Relaxed structures: Cmcm BaZnOS(010) on F-43m InP(100)

3 cells of BaZnOS(010) on 4 of InP(100), with [001] along [001]; the film is strained by −0.2% and −3.4% in the plane and +1.3% along its normal. The learned potential PET-MAD placed the film on the substrate, for up to three pairs of terminations. DFT then relaxed up to 6 Å on each side of the interface, with the rest of the substrate held and the rest of the film rigid, and the same atoms of each slab alone.

The interface (18 Ba, 32 In, 18 O, 32 P, 18 S and 18 Zn atoms), relaxed in r2SCAN+rVV10:
136
Lattice="4.162 4.162 0 -8.3241 8.3241 0 0 0 56" pbc="T T F"
In -0.001 0.005 7.129
In -4.163 4.167 7.129
P 0.001 2.387 7.336
P 0.001 5.946 7.334
P -4.161 6.549 7.336
P -4.161 10.108 7.334
In -2.08 6.242 8.889
In 2.078 6.243 8.89
In -6.242 10.404 8.889
In -2.084 10.405 8.89
P -2.088 4.161 10.377
P 2.088 4.16 10.378
P -6.25 8.323 10.377
P -2.074 8.322 10.378
In 0 0 11.841
In -4.162 4.162 11.841
In 0 4.162 11.841
In -4.162 8.324 11.841
P 0 2.081 13.312
P -4.162 6.243 13.312
P 0 6.243 13.312
P -4.162 10.405 13.312
In -2.081 2.081 14.784
In 2.081 2.081 14.784
In -6.243 6.243 14.784
In -2.081 6.243 14.784
P -2.081 4.162 16.256
P 2.081 4.162 16.256
P -6.243 8.324 16.256
P -2.081 8.324 16.256
In 0 0 17.727
In -4.162 4.162 17.727
In 0 4.162 17.727
In -4.162 8.324 17.727
P 0 2.081 19.198
P -4.162 6.243 19.198
P 0 6.243 19.198
P -4.162 10.405 19.198
In -2.081 2.081 20.67
In 2.081 2.081 20.67
In -6.243 6.243 20.67
In -2.081 6.243 20.67
P -2.081 4.162 22.142
P 2.081 4.162 22.142
P -6.243 8.324 22.142
P -2.081 8.324 22.142
In 0 0 23.613
In -4.162 4.162 23.613
In 0 4.162 23.613
In -4.162 8.324 23.613
P 0.02 2.097 25.059
P -0.039 6.232 25.099
P -4.12 6.254 25.1
P -4.179 10.389 25.059
In -2.075 2.087 26.503
In -2.083 10.399 26.504
In -6.241 10.405 26.564
In -2.079 6.243 26.679
P 2.442 4.215 28.053
P -6.6 8.271 28.054
P -2.337 4.071 28.156
P -1.82 8.414 28.157
In 0.065 4.07 28.494
In -4.222 8.413 28.492
S -2.07 6.235 30.864
S 0.543 3.359 31.012
S -4.694 9.104 31.015
Ba -4.153 4.155 31.874
Ba 2.681 5.462 31.988
Ba -6.832 7.001 31.987
Zn -0.798 4.864 32.126
Zn -3.35 7.599 32.125
Zn -6.239 10.393 32.092
O 3.115 3.159 33.348
O -7.272 9.3 33.341
O -1.818 3.776 33.382
O 0.351 5.861 33.372
O -4.504 6.591 33.36
O -2.342 8.682 33.393
Ba 0.663 3.441 34.74
Zn -5.496 5.545 34.691
Zn 1.346 6.917 34.691
Ba -4.812 9.024 34.738
Zn -4.157 12.474 34.678
Ba -2.074 6.232 34.767
S 2.764 5.522 35.895
S -6.911 6.944 35.894
S 0.007 8.314 35.945
S -0.686 4.846 37.339
S -3.461 7.62 37.339
S -6.236 10.395 37.339
Ba 1.396 6.927 38.488
Ba -1.379 9.702 38.488
Ba -4.154 12.476 38.488
Zn 0.702 3.459 38.564
Zn -2.073 6.234 38.564
Zn -4.848 9.008 38.564
O -0.334 2.416 39.868
O 1.742 4.5 39.864
O -3.109 5.191 39.868
O -1.033 7.275 39.864
O -5.883 7.966 39.868
O -3.808 10.05 39.864
Ba -0.685 4.845 41.246
Zn 2.783 5.539 41.168
Ba -3.459 7.619 41.246
Zn 0.008 8.314 41.168
Ba -6.234 10.394 41.246
Zn -2.766 11.089 41.168
S 1.395 6.926 42.396
S -1.38 9.701 42.396
S -4.155 12.475 42.396
S 0.701 3.458 43.841
S -2.074 6.233 43.841
S -4.849 9.008 43.841
Zn -0.689 4.844 45.043
Ba 2.782 5.54 45.012
Zn -3.463 7.619 45.043
Ba 0.007 8.315 45.012
Zn -6.238 10.394 45.043
Ba -2.767 11.09 45.012
O -1.716 3.814 46.361
O 0.333 5.867 46.374
O -4.49 6.589 46.361
O -2.442 8.641 46.374
O -7.265 9.364 46.361
O -5.217 11.416 46.374
Ba 0.702 3.453 47.669
Ba -2.073 6.228 47.669
Zn 1.392 6.927 47.693
Ba -4.847 9.003 47.669
Zn -1.383 9.702 47.693
Zn -4.157 12.476 47.693
S 2.779 5.539 48.888
S 0.004 8.313 48.888
S -2.771 11.088 48.888

The strained slab of Cmcm BaZnOS(010) alone (18 Ba, 18 O, 18 S and 18 Zn atoms), relaxed in r2SCAN+rVV10:
72
Lattice="4.162 4.162 0 -8.3241 8.3241 0 0 0 32" pbc="T T F"
S 0.702 3.458 6.995
S -2.072 6.233 6.994
S -4.845 9.008 6.992
Zn -0.684 4.847 8.185
Ba 2.787 5.536 8.214
Ba -6.923 6.925 8.21
Zn -3.457 7.623 8.185
Ba 0.012 8.311 8.212
Zn -6.232 10.397 8.185
O -1.741 3.788 9.509
O 0.373 5.901 9.513
O -4.514 6.566 9.512
O -2.397 8.678 9.51
O -7.286 9.338 9.511
O -5.173 11.453 9.511
Zn -2.764 2.766 10.841
Zn -5.537 5.542 10.84
Zn -8.311 8.315 10.84
Ba 0.705 3.46 10.858
Ba -2.069 6.235 10.858
Ba -4.844 9.009 10.858
S -1.377 1.377 12.047
S -4.152 4.153 12.047
S -6.926 6.926 12.047
S -0.684 4.846 13.458
S -3.458 7.62 13.458
S -6.233 10.395 13.458
Ba -2.763 2.765 14.607
Ba -5.538 5.54 14.607
Ba -8.313 8.315 14.607
Zn 0.704 3.459 14.684
Zn -2.07 6.234 14.684
Zn -4.845 9.009 14.684
O -0.331 2.417 15.988
O 1.744 4.5 15.984
O -3.106 5.191 15.988
O -1.03 7.275 15.984
O -5.881 7.966 15.988
O -3.805 10.05 15.984
Zn -1.376 1.378 17.288
Zn -4.151 4.152 17.288
Zn -6.925 6.927 17.288
Ba -0.682 4.845 17.365
Ba -3.457 7.62 17.365
Ba -6.231 10.394 17.365
S -2.765 2.764 18.515
S -5.539 5.539 18.515
S -8.314 8.314 18.515
S 0.704 3.458 19.96
S -2.071 6.233 19.96
S -4.846 9.008 19.96
Ba -1.377 1.379 21.132
Ba -4.152 4.153 21.132
Ba -6.926 6.928 21.132
Zn -0.686 4.845 21.162
Zn -3.461 7.619 21.162
Zn -6.235 10.394 21.162
O -1.713 3.814 22.48
O 0.335 5.867 22.494
O -4.488 6.589 22.48
O -2.439 8.641 22.494
O -7.262 9.364 22.48
O -5.214 11.416 22.494
Ba 0.705 3.454 23.788
Ba -2.07 6.228 23.788
Zn 1.395 6.927 23.813
Ba -4.844 9.003 23.788
Zn -1.38 9.702 23.813
Zn -4.154 12.477 23.813
S 2.782 5.539 25.008
S 0.007 8.313 25.008
S -2.768 11.088 25.008

The interface (18 Ba, 32 In, 18 O, 32 P, 18 S and 18 Zn atoms), relaxed in r2SCAN+rVV10:
136
Lattice="4.162 4.162 0 -8.3241 8.3241 0 0 0 56" pbc="T T F"
P 0.004 6.188 6.569
P -4.158 10.35 6.569
In -1.606 6.25 8.391
In 1.603 6.253 8.401
In -5.768 10.412 8.391
In -2.56 10.415 8.401
P -2.086 4.17 9.802
P 2.081 4.167 9.799
P -6.248 8.332 9.802
P -2.081 8.329 9.799
In -0.003 0.025 11.298
In -0.002 4.137 11.293
In -4.165 4.187 11.298
In -4.164 8.3 11.293
P 0 2.081 12.762
P -4.162 6.243 12.762
P 0 6.243 12.762
P -4.162 10.405 12.762
In -2.081 2.081 14.233
In 2.081 2.081 14.233
In -6.243 6.243 14.233
In -2.081 6.243 14.233
P -2.081 4.162 15.705
P 2.081 4.162 15.705
P -6.243 8.324 15.705
P -2.081 8.324 15.705
In 0 0 17.177
In -4.162 4.162 17.177
In 0 4.162 17.177
In -4.162 8.324 17.177
P 0 2.081 18.648
P -4.162 6.243 18.648
P 0 6.243 18.648
P -4.162 10.405 18.648
In -2.081 2.081 20.119
In 2.081 2.081 20.119
In -6.243 6.243 20.119
In -2.081 6.243 20.119
P -2.081 4.162 21.591
P 2.081 4.162 21.591
P -6.243 8.324 21.591
P -2.081 8.324 21.591
In 0 0 23.062
In -4.162 4.162 23.062
In 0 4.162 23.062
In -4.162 8.324 23.062
P 0 2.081 24.534
P -4.162 6.243 24.534
P 0 6.243 24.534
P -4.162 10.405 24.534
In 2.07 2.086 25.944
In -2.065 10.373 25.967
In -2.082 2.161 26.058
In -2.088 6.178 26.073
P -6.18 8.324 27.323
P 2.053 4.153 27.417
P -2.119 8.322 27.469
P -2.064 4.156 27.752
In -8.287 8.328 28.73
In -4.326 4.535 29.029
In -4.189 8.419 28.972
In 0.182 3.756 29.088
P 0.697 1.696 30.294
P -4.943 6.529 30.277
S -4.187 10.291 31.184
S 1.245 4.873 31.341
S -1.304 7.473 31.319
Zn 2.66 3.348 32.465
Ba -6.293 8.229 32.495
Zn -2.742 8.938 32.486
Ba -0.799 2.692 32.745
Ba -3.454 5.47 32.73
Zn -0.052 6.17 32.701
O 3.73 4.378 33.846
O 1.686 2.342 33.883
O -3.815 7.915 33.866
O -1.773 9.958 33.898
O -1.068 5.132 34.031
O 0.978 7.181 34.038
Zn 0.655 1.247 35.157
Zn -4.905 6.888 35.169
Ba -4.207 10.31 35.224
Zn -2.127 4.077 35.324
Ba 1.351 4.73 35.326
Ba -1.437 7.578 35.335
S -0.715 2.639 36.444
S -6.291 8.233 36.414
S -3.531 5.504 36.459
S 2.73 3.378 37.892
S -0.045 6.152 37.892
S -2.819 8.927 37.892
Ba 0.65 1.297 39.041
Ba -2.124 4.072 39.041
Ba -4.899 6.846 39.041
Zn 1.343 4.766 39.118
Zn -1.431 7.541 39.118
Zn -4.206 10.315 39.118
O 0.308 3.723 40.422
O 2.383 5.807 40.418
O -2.467 6.498 40.422
O -0.391 8.582 40.418
O -5.242 9.273 40.422
O -3.166 11.356 40.418
Zn -0.737 2.684 41.722
Zn -3.512 5.459 41.722
Zn -6.286 8.234 41.722
Ba 2.732 3.377 41.799
Ba -0.043 6.152 41.799
Ba -2.818 8.926 41.799
S 0.649 1.296 42.95
S -2.126 4.071 42.95
S -4.9 6.846 42.95
S 1.343 4.765 44.394
S -1.432 7.54 44.394
S -4.207 10.314 44.394
Ba -0.738 2.685 45.566
Zn 2.728 3.377 45.597
Ba -3.513 5.46 45.566
Zn -0.047 6.151 45.597
Ba -6.287 8.235 45.566
Zn -2.821 8.926 45.597
O 1.701 2.346 46.914
O 3.749 4.399 46.928
O -1.074 5.121 46.914
O 0.974 7.173 46.928
O -3.849 7.896 46.914
O -1.8 9.948 46.928
Zn 0.646 1.297 48.247
Zn -2.128 4.072 48.247
Ba 1.344 4.76 48.222
Zn -4.903 6.846 48.247
Ba -1.431 7.535 48.222
Ba -4.205 10.309 48.222
S -0.741 2.683 49.442
S -3.516 5.458 49.442
S -6.291 8.233 49.442
